Relaxed point defects in K2LiVSe4 (Fddd)

Each is one defect in a periodic cell, named by the atoms that it adds and removes. Nearby atoms may have rearranged, and its site needn't be the most stable one. Unless it was free, the lattice is the bulk crystal's, which may come from another functional.

One V vacancy (K12Li6Se24V5, charge -3, atomic moments summing to 1.2 μB), relaxed in r2SCAN+rVV10:
47
Lattice="-9.0154 6.4958 0 -9.0154 -6.4958 0 0 6.4958 11.4284" pbc="T T T"
K -3.731 -1.641 1.297
Se -6.678 0.309 1.32
K -9.654 -1.187 1.416
Se -9.791 2.895 1.399
K -6.858 4.471 1.414
Se -6.622 -3.536 1.536
Se -0.879 0.296 1.528
Se -3.445 2.993 1.549
Se -13.058 0.288 1.556
Li -5.242 1.625 2.818
Li -17.275 1.627 2.857
V -14.354 1.626 2.861
Li -11.279 1.626 2.889
V -2.167 1.631 2.852
Se -3.461 0.284 4.149
Se -13.075 2.985 4.166
Se -0.88 2.96 4.179
Se -6.628 6.782 4.18
K -6.845 -1.177 4.283
Se -6.72 2.885 4.332
K -9.649 4.479 4.306
Se -9.819 0.314 4.361
K -3.763 4.862 4.412
K -14.272 1.593 6.948
K -8.269 1.618 6.891
K -11.271 8.136 6.945
Se -11.439 -0.318 7.249
Se -5.098 3.533 7.245
Se -17.06 3.567 7.235
Se -8.478 6.172 7.243
Se -11.103 3.534 7.273
Se -14.436 6.205 7.276
V -15.754 4.867 8.566
Li -12.773 4.865 8.569
V -9.79 4.87 8.573
Li -6.768 4.858 8.566
V -3.757 4.853 8.571
Li -0.748 4.859 8.571
Se -14.441 3.528 9.862
Se -8.486 3.561 9.899
Se -17.065 6.166 9.898
Se -11.11 6.201 9.867
Se -5.095 6.174 9.891
Se -11.431 10.023 9.891
K -11.282 1.596 10.189
K -14.278 8.139 10.192
K -8.275 8.124 10.25

One interstitial Se atom (K12Li6Se25V6, charge -1, atomic moments summing to 1 μB), loosely relaxed in r2SCAN+rVV10:
49
Lattice="-9.0154 6.4958 0 -9.0154 -6.4958 0 0 6.4958 11.4284" pbc="T T T"
Se -4.017 1.49 0.657
K -3.658 -1.737 1.337
K -9.758 -1.538 1.257
K -6.882 4.965 1.276
Se -6.577 -3.596 1.525
Se -9.646 2.887 1.543
Se -9.83 6.689 1.541
Se -12.951 0.329 1.637
Se -7.095 0.199 1.673
Se -3.565 3.516 1.707
V -2.326 1.595 2.683
Li -5.311 1.585 2.835
Li -17.344 1.643 2.889
V -14.301 1.647 2.913
V -8.333 1.63 2.916
Li -11.312 1.654 2.976
Se -10.023 -3.431 4.028
Se -6.959 3.009 4.125
Se -3.574 0.301 4.166
Se -13.018 3.004 4.228
Se -6.617 6.852 4.233
Se -9.636 0.406 4.324
K -6.936 -1.721 4.416
K -9.815 4.89 4.415
K -3.901 4.84 4.594
K -11.12 8.15 6.824
K -8.056 1.688 6.949
K -14.188 1.612 7.037
Se -14.407 6.061 7.132
Se -17.078 3.434 7.24
Se -8.391 6.152 7.226
Se -11.465 -0.439 7.259
Se -5.026 3.346 7.318
Se -10.98 3.474 7.268
V -15.75 4.823 8.477
Li -12.717 4.81 8.519
Li -6.718 4.779 8.477
Li -0.7 4.786 8.539
V -3.723 4.721 8.6
V -9.715 4.866 8.559
Se -17.032 6.21 9.758
Se -11.065 6.213 9.804
Se -14.45 3.587 9.865
Se -8.382 3.624 9.922
Se -5.071 5.998 9.894
Se -11.369 9.953 9.895
K -10.795 1.406 9.962
K -14.166 7.979 10.185
K -8.17 8.051 10.197

One interstitial K atom (K13Li6Se24V6, charge +1), relaxed in r2SCAN+rVV10:
49
Lattice="-9.0154 6.4958 0 -9.0154 -6.4958 0 0 6.4958 11.4284" pbc="T T T"
K -11.729 -2.068 0.115
K -3.756 -1.578 1.324
K -6.823 4.948 1.293
Se -3.803 1.991 1.406
Se -6.474 -3.54 1.6
K -9.016 -1.491 1.556
Se -9.514 2.879 1.565
Se -12.933 0.239 1.721
Se -6.697 0.499 1.694
Se -9.756 6.556 1.722
V -2.213 1.351 2.859
Li -17.262 1.684 2.912
V -8.12 1.74 2.943
Li -11.156 1.555 2.956
V -14.214 1.662 2.983
Li -5.177 1.499 3.454
Se -10.141 -3.386 3.859
Se -12.848 2.958 4.238
Se -6.856 3.177 4.206
Se -9.359 0.383 4.295
Se -6.557 6.968 4.332
Se -3.337 0.123 4.428
K -6.664 -1.675 4.524
K -9.755 4.689 4.528
K -3.907 4.845 4.554
K -10.958 8.434 6.833
K -8.13 1.828 7.037
K -14.104 1.679 7.091
Se -11.423 -0.396 7.199
Se -8.286 6.036 7.193
Se -14.526 6.307 7.183
Se -16.995 3.529 7.284
Se -11.033 3.487 7.368
Se -5.029 3.454 7.42
Li -12.726 5.055 8.304
Li -0.677 4.87 8.543
V -15.73 4.952 8.538
V -9.745 4.959 8.532
V -3.711 4.873 8.615
Li -6.715 4.81 8.74
Se -11.044 6.581 9.49
Se -17.037 6.275 9.842
Se -14.321 3.737 9.858
Se -5.017 6.247 9.883
Se -11.364 10.172 9.985
K -10.959 1.209 10.146
Se -8.596 3.713 10.078
K -14.109 8.084 10.24
K -8.063 8.135 10.178

One interstitial V atom (K12Li6Se24V7, charge +5), relaxed in r2SCAN+rVV10:
49
Lattice="-9.0154 6.4958 0 -9.0154 -6.4958 0 0 6.4958 11.4284" pbc="T T T"
V -6.782 -1.627 0.031
Se -6.234 -3.386 1.336
K -10.316 -1.545 1.323
Se -7.329 0.134 1.336
K -12.252 4.783 1.31
K -6.777 4.872 1.255
Se -0.821 0.442 1.486
Se -3.727 2.82 1.501
Se -13.001 0.266 1.689
Se -9.569 2.985 1.693
Li -5.233 1.315 2.703
Li -17.343 1.926 2.713
V -2.274 1.623 2.796
Li -11.286 1.625 2.896
V -14.189 1.683 2.949
V -8.385 1.563 2.951
Se -3.505 0.171 4.073
Se -6.864 2.672 4.146
Se -1.042 3.057 4.091
Se -6.689 7.061 4.143
Se -9.664 0.251 4.235
Se -12.91 2.994 4.235
K -6.775 -1.622 4.54
K -3.979 4.736 4.505
K -9.574 5.01 4.508
K -11.308 8.105 6.82
K -8.187 1.467 6.999
K -14.403 1.779 6.997
Se -17.212 3.685 7.249
Se -5.123 3.35 7.331
Se -14.384 6.068 7.251
Se -8.449 6.407 7.341
Se -11.726 -0.306 7.377
Se -10.855 3.561 7.382
Li -6.786 4.874 8.354
Li -12.785 4.723 8.642
V -3.811 4.665 8.597
V -15.799 4.876 8.574
Li -0.785 5.025 8.643
V -9.756 5.086 8.606
Se -11.151 6.313 9.838
Se -11.434 9.923 9.82
Se -14.553 3.456 9.889
Se -17.046 6.288 9.893
Se -8.361 3.784 10.116
Se -5.206 5.957 10.113
K -14.132 7.839 10.088
K -8.456 8.406 10.091
K -11.306 1.631 10.196

One interstitial V atom (K12Li6Se24V7, charge +4, atomic moments summing to 1.1 μB), relaxed in r2SCAN+rVV10:
49
Lattice="-9.0154 6.4958 0 -9.0154 -6.4958 0 0 6.4958 11.4284" pbc="T T T"
V -6.783 -1.625 0.022
K -10.217 -1.522 1.342
K -12.352 4.761 1.332
K -6.777 4.869 1.254
Se -6.438 -3.482 1.4
Se -7.124 0.236 1.398
Se -0.863 0.394 1.497
Se -3.684 2.864 1.508
Se -12.971 0.295 1.663
Se -9.601 2.956 1.671
Li -5.239 1.431 2.76
V -2.273 1.624 2.811
Li -17.336 1.811 2.763
Li -11.287 1.623 2.941
V -8.371 1.57 2.937
V -14.204 1.674 2.933
Se -3.525 0.201 4.089
Se -1.017 3.031 4.103
Se -9.639 0.256 4.237
Se -6.917 2.759 4.16
Se -12.938 2.985 4.237
Se -6.64 6.972 4.152
K -6.775 -1.621 4.508
K -3.939 4.746 4.488
K -9.608 5.002 4.491
K -11.302 8.111 6.835
K -8.198 1.496 7.006
K -14.394 1.749 7
Se -17.199 3.663 7.236
Se -14.4 6.089 7.241
Se -5.109 3.359 7.316
Se -8.463 6.397 7.325
Se -11.695 -0.314 7.361
Se -10.89 3.574 7.36
Li -6.785 4.875 8.331
V -3.807 4.68 8.595
Li -12.787 4.757 8.622
V -15.8 4.874 8.564
Li -0.784 4.991 8.618
V -9.762 5.069 8.601
Se -11.442 9.933 9.838
Se -14.534 3.476 9.876
Se -17.067 6.262 9.883
Se -11.143 6.301 9.852
Se -8.349 3.747 10.043
Se -5.218 5.995 10.043
K -14.16 7.86 10.104
K -8.429 8.386 10.108
K -11.301 1.631 10.193

Se in place of one K atom (K11Li6Se25V6, charge +1), loosely relaxed in r2SCAN+rVV10:
48
Lattice="-9.0154 6.4958 0 -9.0154 -6.4958 0 0 6.4958 11.4284" pbc="T T T"
Se -9.468 2.353 0.915
K -6.809 4.788 1.11
K -9.508 -1.878 1.299
K -3.765 -1.601 1.279
Se -13.05 0.223 1.506
Se -6.55 -3.586 1.617
Se -6.688 0.088 1.645
Se -3.468 2.947 1.602
Se -9.928 6.684 1.626
Li -11.234 1.5 2.632
V -8.194 1.367 2.658
Li -17.222 1.519 2.9
V -14.234 1.575 2.895
V -2.197 1.585 2.917
Li -5.206 1.709 2.927
Se -7.188 2.979 3.901
Se -9.56 0.125 3.971
Se -12.779 2.868 4.099
Se -3.552 0.329 4.244
Se -0.842 2.851 4.238
Se -6.506 6.782 4.269
K -3.621 4.955 4.445
K -6.632 -1.712 4.508
K -9.741 5.03 4.561
K -8.433 1.535 6.812
K -11.368 8.409 7.018
K -14.249 1.7 7.051
Se -5.221 3.86 7.219
Se -14.572 6.541 7.158
Se -11.391 -0.233 7.312
Se -11.058 3.588 7.302
Se -16.976 3.66 7.314
Se -8.65 6.461 7.62
Li -12.784 5.217 8.122
V -15.705 5.08 8.54
V -3.826 5.042 8.579
V -9.762 4.772 8.69
Li -0.733 4.838 8.694
Li -6.786 5.101 8.746
Se -8.38 3.411 9.801
Se -14.142 3.947 9.758
Se -17.076 6.301 9.882
Se -5.049 6.412 9.93
Se -11.637 10.115 9.883
Se -11.223 5.996 10.137
Se -9.257 7.394 10.212
K -14.354 8.234 10.162
K -11.228 1.57 10.254

Se in place of one K atom (K11Li6Se25V6, charge -1), loosely relaxed in r2SCAN+rVV10:
48
Lattice="-9.0154 6.4958 0 -9.0154 -6.4958 0 0 6.4958 11.4284" pbc="T T T"
K -9.828 -1.371 1.081
K -4.003 -1.383 1.307
K -6.829 4.869 1.336
Se -6.564 -3.677 1.402
Se -9.497 2.832 1.401
Se -12.924 0.203 1.568
Se -6.858 0.293 1.626
Se -3.553 2.897 1.62
Se -10 6.704 1.657
Li -17.254 1.584 2.82
V -14.239 1.607 2.784
Li -11.246 1.65 2.753
V -8.234 1.622 2.842
V -2.21 1.64 2.95
Li -5.244 1.649 3.016
Se -12.952 3.031 4.016
Se -9.846 -3.458 4.103
Se -9.607 0.351 4.152
Se -6.997 3.019 4.167
Se -6.511 6.865 4.196
K -6.876 -1.728 4.282
Se -3.505 0.446 4.394
K -9.96 4.683 4.391
K -3.754 4.828 4.524
K -14.014 1.621 6.96
K -8.229 1.582 7.01
Se -8.518 5.981 7.025
Se -14.793 5.91 7.131
K -10.97 8.384 7.1
Se -16.857 3.274 7.201
Se -11.122 3.335 7.239
Se -11.273 -0.605 7.39
Se -5.139 3.499 7.369
Li -12.813 4.929 8.216
V -9.825 4.798 8.442
Li -6.831 4.985 8.623
V -3.831 4.837 8.675
V -15.832 4.672 8.865
Li -0.81 4.638 9.108
Se -8.321 9.122 9.418
Se -11.144 6.223 9.609
Se -5.091 6.383 9.782
Se -8.52 3.581 9.865
Se -17.073 6.256 9.978
Se -14.114 3.898 10.092
K -14.188 7.844 10.063
K -11.217 1.588 10.205
Se -11.806 10.042 10.207

Se in place of one Li atom (K12Li5Se25V6, charge +1), loosely relaxed in r2SCAN+rVV10:
48
Lattice="-9.0154 6.4958 0 -9.0154 -6.4958 0 0 6.4958 11.4284" pbc="T T T"
K -3.779 -1.607 1.177
K -6.782 4.907 1.155
K -9.735 -1.62 1.264
Se -6.428 -3.685 1.353
Se -3.586 2.934 1.447
Se -6.959 0.268 1.486
Se -9.552 3.009 1.522
Se -12.868 0.17 1.572
Se -0.314 1.252 1.956
V -14.173 1.606 2.729
Li -5.26 1.53 2.779
Li -11.198 1.611 2.814
V -8.216 1.661 2.8
V -2.336 1.913 2.988
Se -3.463 0.258 4.037
Se -12.931 2.977 4.039
Se -6.854 2.953 4.08
Se -6.523 6.741 4.09
Se -9.498 0.396 4.173
Se -8.61 8.137 4.193
K -6.784 -1.694 4.337
Se -1.492 3.453 4.446
K -9.731 4.802 4.457
K -4.165 4.874 4.56
K -14.177 1.651 6.945
K -8.148 1.672 6.953
K -11.364 7.983 7.025
Se -11.505 -0.39 7.153
Se -17.065 3.434 7.178
Se -11.07 3.494 7.221
Se -14.455 6.084 7.154
Se -5.124 3.452 7.346
Se -8.424 6.116 7.282
Li -0.764 4.793 8.409
V -15.788 4.808 8.487
Li -12.77 4.808 8.524
V -3.767 4.832 8.549
V -9.771 4.808 8.563
Li -6.762 4.83 8.67
Se -14.481 3.518 9.829
Se -17.136 6.138 9.766
Se -5.034 6.225 9.836
Se -8.488 3.485 9.903
Se -11.099 6.127 9.865
Se -11.43 10.05 9.862
K -11.23 1.551 9.991
K -14.154 7.937 10.082
K -8.302 8.106 10.123

Se in place of one Li atom (K12Li5Se25V6, charge -1), loosely relaxed in r2SCAN+rVV10:
48
Lattice="-9.0154 6.4958 0 -9.0154 -6.4958 0 0 6.4958 11.4284" pbc="T T T"
K -4.001 -1.579 1.239
K -9.794 -1.597 1.343
K -7.023 5.189 1.251
Se -6.545 -3.756 1.442
Se -9.535 2.825 1.408
Se -3.361 2.872 1.483
Se -10.142 6.442 1.519
Se -12.877 0.173 1.572
Se -6.918 0.178 1.616
Li -5.184 1.662 2.735
V -14.195 1.581 2.805
Li -11.235 1.61 2.808
V -8.207 1.644 2.815
V -2.12 1.501 2.885
Se -12.914 3.023 4.048
Se -6.899 3.074 4.004
Se -9.082 8.283 4.005
Se -3.59 0.367 4.209
Se -6.44 6.824 4.202
Se -9.513 0.515 4.267
K -6.953 -1.853 4.383
K -9.925 4.731 4.434
K -4.163 4.73 4.399
Se -10.389 -2.836 4.476
K -14.107 1.727 6.928
K -8.039 1.775 6.937
K -11.138 8.144 6.942
Se -11.502 -0.408 7.124
Se -14.428 6.047 7.154
Se -8.427 6.04 7.178
Se -8.023 9.9 7.345
Se -11.069 3.42 7.359
Se -5.072 3.418 7.356
V -3.76 4.861 8.542
Li -0.739 4.857 8.457
Li -12.743 4.845 8.596
V -9.749 4.832 8.575
Li -6.737 4.839 8.591
V -15.765 4.857 8.559
Se -8.098 -0.199 9.706
Se -11.036 6.244 9.82
Se -5.063 6.285 9.77
Se -11.43 10.145 9.91
Se -8.431 3.597 9.954
Se -14.467 3.688 10.017
K -11.132 1.473 10.195
K -14.098 7.971 10.165
K -8.083 7.982 10.159

Se in place of one Li atom (K12Li5Se25V6, charge +2, atomic moments summing to 1.1 μB), relaxed in r2SCAN+rVV10:
48
Lattice="-9.0154 6.4958 0 -9.0154 -6.4958 0 0 6.4958 11.4284" pbc="T T T"
K -3.745 -1.628 1.18
K -9.83 -1.481 1.179
K -6.689 4.729 1.189
Se -12.842 0.266 1.521
Se -6.952 0.287 1.536
Se -9.558 2.951 1.535
Se -3.69 2.976 1.519
Se -6.569 -3.553 1.644
Se -0.939 0.32 1.613
Se -17.276 1.625 2.85
V -2.499 1.62 2.847
V -14.019 1.622 2.863
Li -11.154 1.617 2.851
V -8.257 1.617 2.856
Li -5.361 1.616 2.865
Se -0.925 2.939 4.062
Se -6.563 6.817 4.093
Se -9.562 0.283 4.172
Se -3.671 0.261 4.191
Se -6.957 2.948 4.179
Se -12.828 2.975 4.192
K -6.683 -1.482 4.53
K -9.821 4.731 4.521
K -3.756 4.866 4.53
K -8.27 1.619 7.026
K -14.267 1.647 7.067
K -11.27 8.101 7.061
Se -17.085 3.578 7.216
Se -8.454 6.17 7.215
Se -11.457 -0.302 7.25
Se -11.087 3.526 7.293
Se -5.07 3.548 7.252
Se -14.454 6.229 7.302
V -15.777 4.874 8.571
Li -12.771 4.874 8.569
V -9.764 4.874 8.568
Li -6.764 4.871 8.568
V -3.755 4.871 8.567
Li -0.747 4.873 8.57
Se -14.453 3.52 9.842
Se -11.087 6.225 9.84
Se -8.457 3.575 9.92
Se -17.086 6.166 9.927
Se -5.069 6.191 9.887
Se -11.457 10.043 9.884
K -11.279 1.65 10.069
K -14.274 8.102 10.078
K -8.262 8.118 10.113

Se in place of one V atom (K12Li6Se25V5, charge +1), loosely relaxed in r2SCAN+rVV10:
48
Lattice="-9.0154 6.4958 0 -9.0154 -6.4958 0 0 6.4958 11.4284" pbc="T T T"
K -10.047 -1.878 1.123
K -6.562 4.693 1.176
K -4.104 -1.445 1.288
Se -6.674 -3.487 1.462
Se -1.132 0.087 1.475
Se -12.891 0.454 1.49
Se -9.578 3.264 1.64
Se -3.767 2.722 1.682
Se -6.451 1.292 1.77
Se -8.798 1.061 1.952
Li -17.358 1.499 2.546
V -14.363 1.657 2.763
V -2.317 1.441 2.891
Li -11.361 1.909 2.923
Li -5.249 1.966 3.876
Se -6.661 6.721 3.931
Se -0.908 2.827 4.012
Se -9.561 0.386 4.066
Se -13.182 2.97 4.199
K -12.474 -1.394 4.262
K -6.9 -1.622 4.353
Se -3.493 0.163 4.351
K -9.587 4.887 4.518
Se -6.134 3.683 5.582
K -14.427 1.489 6.86
K -10.95 8.111 6.91
K -8.409 1.485 7.012
Se -11.469 -0.344 7.228
Se -17.145 3.481 7.19
Se -11.06 3.56 7.179
Se -14.595 6.141 7.175
Se -8.415 6.213 7.308
Se -4.761 3.024 7.39
Li -6.784 4.568 8.232
Li -12.791 4.893 8.401
V -15.81 4.775 8.511
Li -0.756 4.789 8.529
V -9.775 4.866 8.535
V -3.735 4.841 8.566
Se -14.399 3.465 9.725
Se -5.248 6.056 9.7
Se -8.477 3.487 9.81
Se -11.121 6.196 9.816
Se -17.119 6.033 9.897
Se -11.524 10.066 9.941
K -11.397 1.62 10.116
K -8.213 8.124 10.134
K -14.397 7.972 10.211

K in place of one Se atom (K13Li6Se23V6, charge +1), relaxed in r2SCAN+rVV10:
48
Lattice="-9.0154 6.4958 0 -9.0154 -6.4958 0 0 6.4958 11.4284" pbc="T T T"
K -6.815 4.95 1.218
K -3.662 -1.695 1.299
Se -0.908 0.503 1.335
Se -6.458 -3.573 1.505
Se -3.596 3.063 1.527
K -9.995 -1.325 1.627
Se -7.031 0.292 1.557
Se -9.61 2.98 1.57
Se -12.878 0.255 1.744
Li -5.255 1.615 2.751
Li -17.257 1.678 2.826
V -2.236 1.722 2.754
V -14.237 1.625 2.929
V -8.257 1.692 2.879
Li -11.256 1.713 3.006
Se -3.504 0.323 4.023
Se -6.872 3.033 4.076
Se -0.932 3.009 4.114
Se -6.605 6.815 4.154
Se -9.538 0.449 4.301
Se -12.994 2.966 4.287
K -6.773 -1.62 4.381
K -9.778 4.863 4.443
K -3.92 4.752 4.539
K -7.955 1.549 6.825
K -11.28 8.19 6.883
K -14.389 1.635 6.981
Se -8.439 6.488 7.076
Se -17.128 3.702 7.223
Se -14.248 6.029 7.166
Se -11.701 -0.4 7.309
Se -10.734 3.222 7.421
Se -5.163 3.288 7.378
Li -6.797 4.96 8.17
V -9.825 5.136 8.247
V -15.702 4.911 8.491
Li -12.638 4.667 8.554
V -3.884 4.702 8.647
Li -0.783 5.016 8.621
Se -7.922 -0.109 9.758
Se -14.494 3.536 9.86
Se -5.337 5.902 9.944
Se -11.418 10.018 9.908
Se -10.881 5.944 10.08
K -8.304 8.151 10.146
K -11.843 1.508 10.153
K -13.784 7.741 10.211
K -8.531 2.953 10.591

K in place of one Se atom (K13Li6Se23V6, charge +2, atomic moments summing to 0.9 μB), relaxed in r2SCAN+rVV10:
48
Lattice="-9.0154 6.4958 0 -9.0154 -6.4958 0 0 6.4958 11.4284" pbc="T T T"
K -3.954 -1.526 1.297
K -7.039 5.068 1.295
Se -3.525 2.793 1.436
Se -6.634 -3.835 1.513
Se -7.073 0.167 1.484
Se -9.689 2.85 1.524
K -10.004 -1.552 1.578
Se -9.965 6.63 1.673
Se -12.963 0.111 1.79
Li -5.306 1.549 2.701
V -8.306 1.593 2.804
V -2.26 1.558 2.874
Li -17.311 1.48 3.025
V -14.262 1.55 2.953
Li -11.299 1.591 2.958
Se -6.942 2.988 3.994
Se -12.985 3.037 4.096
Se -9.563 0.356 4.243
Se -3.645 0.367 4.228
Se -0.946 2.931 4.155
K -6.857 -1.689 4.426
K -3.911 4.497 4.375
Se -6.506 6.813 4.422
K -9.945 4.713 4.462
Li -6.259 5.398 6.608
K -8.001 1.569 6.77
Se -11.693 -0.475 7.031
K -14.105 2.058 7.03
K -11.244 8.402 6.968
Se -17.139 3.674 7.337
Se -14.261 5.987 7.288
Se -8.416 6.333 7.365
Se -10.942 3.26 7.496
Se -5.244 3.306 7.49
V -10.101 5.196 8.284
V -3.915 4.875 8.544
Li -0.817 5.073 8.538
V -15.806 5.001 8.622
Li -12.813 4.668 8.877
Se -5.237 6.374 9.608
Se -8.059 0.087 9.726
Se -11.526 10.302 9.986
Se -14.668 3.696 10.113
K -7.384 4.037 10.105
Se -11.016 6.126 10.107
K -11.265 1.286 10.245
K -8.323 8.26 10.174
K -13.857 7.778 10.284

Li in place of one Se atom (K12Li7Se23V6, charge +1), relaxed in r2SCAN+rVV10:
48
Lattice="-9.0154 6.4958 0 -9.0154 -6.4958 0 0 6.4958 11.4284" pbc="T T T"
K -3.628 -1.653 1.247
K -6.787 4.898 1.189
Se -6.591 -3.537 1.319
Se -0.932 0.579 1.32
K -9.878 -1.382 1.406
Se -7.033 0.379 1.515
Se -12.923 0.317 1.646
Se -9.628 3.063 1.581
Se -3.639 3.13 1.551
Li -5.278 1.648 2.774
V -14.331 1.666 2.786
Li -17.317 1.768 2.823
V -2.272 1.8 2.763
V -8.284 1.735 2.861
Li -11.302 1.754 2.958
Se -3.492 0.373 4.032
Se -9.992 -3.397 4.108
Se -13.124 3.027 4.143
Se -6.896 3.044 4.1
Se -6.668 6.857 4.055
Se -9.581 0.459 4.234
K -6.861 -1.565 4.342
K -3.93 4.85 4.535
K -9.705 4.962 4.458
K -8.076 1.71 6.875
K -11.148 8.135 6.935
K -14.418 1.566 6.951
Se -14.352 6.12 7.099
Se -10.946 3.337 7.232
Se -17.138 3.684 7.215
Se -11.608 -0.324 7.272
Se -8.238 6.152 7.286
Se -5.112 3.407 7.398
Li -12.71 4.766 8.44
V -9.824 4.956 8.358
V -15.733 4.952 8.453
V -3.786 4.799 8.63
Li -0.761 5.053 8.585
Li -6.782 4.684 8.778
Se -7.958 -0.071 9.739
Se -14.503 3.59 9.791
Se -11.344 10.047 9.863
Se -11.034 6.015 9.953
Se -5.127 6.062 9.985
K -11.687 1.746 10.08
K -13.825 7.855 10.11
K -8.346 8.166 10.125
Li -8.294 1.85 11.281

Li in place of one V atom (K12Li7Se24V5, charge -2, atomic moments summing to 1.3 μB), relaxed in r2SCAN+rVV10:
48
Lattice="-9.0154 6.4958 0 -9.0154 -6.4958 0 0 6.4958 11.4284" pbc="T T T"
K -9.745 -1.681 1.289
K -3.752 -1.626 1.339
K -6.771 4.912 1.296
Se -6.553 -3.626 1.506
Se -12.927 0.283 1.546
Se -0.939 0.378 1.503
Se -6.931 -0.011 1.599
Se -3.597 2.944 1.553
Se -9.617 3.28 1.568
Li -11.085 1.614 2.827
Li -17.272 1.625 2.858
V -14.242 1.613 2.855
Li -5.427 1.621 2.863
V -2.273 1.619 2.856
Li -8.254 1.656 2.857
Se -9.578 -0.015 4.089
Se -6.901 3.275 4.131
Se -3.592 0.29 4.161
Se -12.912 2.928 4.161
Se -0.946 2.87 4.207
Se -6.56 6.865 4.206
K -6.759 -1.675 4.41
K -9.745 4.913 4.409
K -3.746 4.872 4.385
K -8.269 1.613 6.677
K -14.252 1.633 6.974
K -11.292 8.097 6.971
Se -11.088 3.568 7.237
Se -14.455 6.173 7.242
Se -11.454 -0.301 7.26
Se -17.088 3.516 7.297
Se -5.065 3.537 7.262
Se -8.453 6.226 7.299
V -15.777 4.87 8.568
Li -12.771 4.868 8.566
V -9.764 4.867 8.565
Li -6.76 4.866 8.572
V -3.754 4.868 8.58
Li -0.75 4.866 8.577
Se -8.458 3.506 9.833
Se -17.085 6.226 9.84
Se -14.454 3.564 9.893
Se -11.087 6.169 9.892
Se -5.073 6.188 9.903
Se -11.456 10.036 9.901
K -11.299 1.642 10.169
K -14.246 8.092 10.17
K -8.263 8.113 10.451

Li in place of one V atom (K12Li7Se24V5, charge -1, atomic moments summing to 0.6 μB), relaxed in r2SCAN+rVV10:
48
Lattice="-9.0154 6.4958 0 -9.0154 -6.4958 0 0 6.4958 11.4284" pbc="T T T"
K -9.906 -1.873 1.181
K -3.672 -1.636 1.307
K -6.797 4.975 1.282
Se -9.727 3.436 1.387
Se -6.449 -3.563 1.523
Se -0.937 0.466 1.497
Se -12.925 0.18 1.556
Se -3.767 2.821 1.568
Se -7.365 0.06 1.993
Li -11.021 1.615 2.553
Li -8.253 2.194 2.843
V -14.175 1.598 2.855
V -2.34 1.613 2.858
Li -17.273 1.741 2.864
Li -5.49 1.624 3.143
Se -9.121 0.05 3.675
Se -12.746 2.8 4.149
Se -3.59 0.195 4.159
Se -1.051 2.946 4.193
Se -6.564 6.941 4.211
Se -6.799 3.429 4.32
K -3.84 4.853 4.422
K -9.721 4.978 4.421
K -6.577 -1.851 4.513
K -8.231 1.601 6.711
K -14.243 1.601 7.022
K -11.295 8.047 6.956
Se -11.457 -0.349 7.226
Se -11.068 3.556 7.22
Se -17.089 3.502 7.286
Se -5.062 3.474 7.307
Se -14.445 6.156 7.251
Se -8.436 6.224 7.325
Li -12.772 4.828 8.563
Li -6.759 4.839 8.586
V -3.755 4.84 8.581
Li -0.752 4.843 8.568
V -15.786 4.86 8.568
V -9.756 4.851 8.566
Se -8.456 3.476 9.833
Se -17.103 6.227 9.818
Se -14.476 3.552 9.904
Se -11.097 6.14 9.89
Se -5.076 6.14 9.937
Se -11.458 9.973 9.856
K -11.32 1.616 10.122
K -14.233 8.036 10.191
K -8.305 8.104 10.414

Li in place of one V atom (K12Li7Se24V5, charge -3, atomic moments summing to 0.6 μB), relaxed in r2SCAN+rVV10:
48
Lattice="-9.0154 6.4958 0 -9.0154 -6.4958 0 0 6.4958 11.4284" pbc="T T T"
K -3.749 -1.633 1.308
K -9.685 -1.557 1.351
K -6.848 4.764 1.372
Se -6.593 -3.605 1.506
Se -6.805 0.083 1.506
Se -0.898 0.349 1.5
Se -9.772 3.195 1.455
Se -13.002 0.257 1.557
Se -3.529 2.95 1.556
Li -11.147 1.617 2.822
Li -17.272 1.621 2.856
V -14.297 1.612 2.856
Li -5.365 1.62 2.882
V -2.217 1.612 2.851
Li -8.259 1.698 2.856
Se -9.708 0.076 4.192
Se -3.512 0.258 4.152
Se -12.984 2.938 4.16
Se -0.908 2.887 4.205
Se -6.598 6.837 4.203
Se -6.743 3.186 4.258
K -9.663 4.769 4.338
K -6.824 -1.55 4.354
K -3.745 4.865 4.41
K -8.254 1.623 6.706
K -14.252 1.613 6.967
K -11.305 8.113 6.959
Se -11.096 3.566 7.237
Se -14.441 6.174 7.242
Se -11.441 -0.286 7.254
Se -17.074 3.523 7.29
Se -5.088 3.541 7.271
Se -8.47 6.221 7.294
V -15.763 4.869 8.568
Li -12.771 4.864 8.567
V -9.778 4.867 8.568
Li -6.76 4.877 8.579
V -3.756 4.872 8.569
Li -0.751 4.877 8.566
Se -8.47 3.517 9.845
Se -17.069 6.219 9.847
Se -14.445 3.564 9.896
Se -11.101 6.169 9.895
Se -5.082 6.203 9.894
Se -11.441 10.037 9.872
K -11.296 1.62 10.174
K -14.236 8.111 10.181
K -8.279 8.126 10.43

V in place of one Se atom (K12Li6Se23V7, charge +1, atomic moments summing to 1.6 μB), loosely relaxed in r2SCAN+rVV10:
48
Lattice="-9.0154 6.4958 0 -9.0154 -6.4958 0 0 6.4958 11.4284" pbc="T T T"
K -3.787 -1.626 1.238
K -7.033 5.184 1.21
Se -6.673 -3.556 1.31
Se -1.07 0.49 1.381
Se -9.644 3.008 1.459
Se -12.957 0.334 1.576
Se -6.993 0.367 1.589
Se -3.602 3.147 1.709
K -9.738 -1.512 1.883
Li -17.352 1.699 2.744
V -14.341 1.717 2.737
Li -5.302 1.717 2.845
V -8.288 1.792 2.817
Li -11.318 1.742 2.872
V -2.313 1.705 2.887
Se -6.952 3.224 3.977
Se -3.635 0.33 4.127
Se -13.07 3.061 4.089
Se -6.634 6.943 4.078
Se -9.581 0.598 4.28
Se -0.924 2.887 4.264
K -6.765 -1.554 4.411
K -9.884 4.883 4.385
K -3.918 4.913 4.488
K -7.722 1.59 6.642
K -14.39 1.712 6.937
K -11.18 8.15 6.946
Se -8.363 6.376 7.091
Se -5.002 3.314 7.226
Se -11.651 -0.368 7.258
Se -17.071 3.924 7.306
Se -14.042 6.058 7.351
Se -10.695 2.813 7.562
V -9.606 4.776 8.169
Li -6.769 4.731 8.262
V -3.808 4.724 8.566
V -15.674 5.138 8.608
Li -0.76 5.211 8.687
Li -12.521 4.561 8.883
Se -7.943 0.322 9.691
V -8.966 2.813 9.729
Se -11.335 10.044 9.842
Se -5.31 5.877 9.87
Se -14.646 3.701 10.06
K -8.298 7.976 10.147
K -13.954 8.102 10.201
Se -10.334 4.966 10.378
K -3.048 8.067 10.364
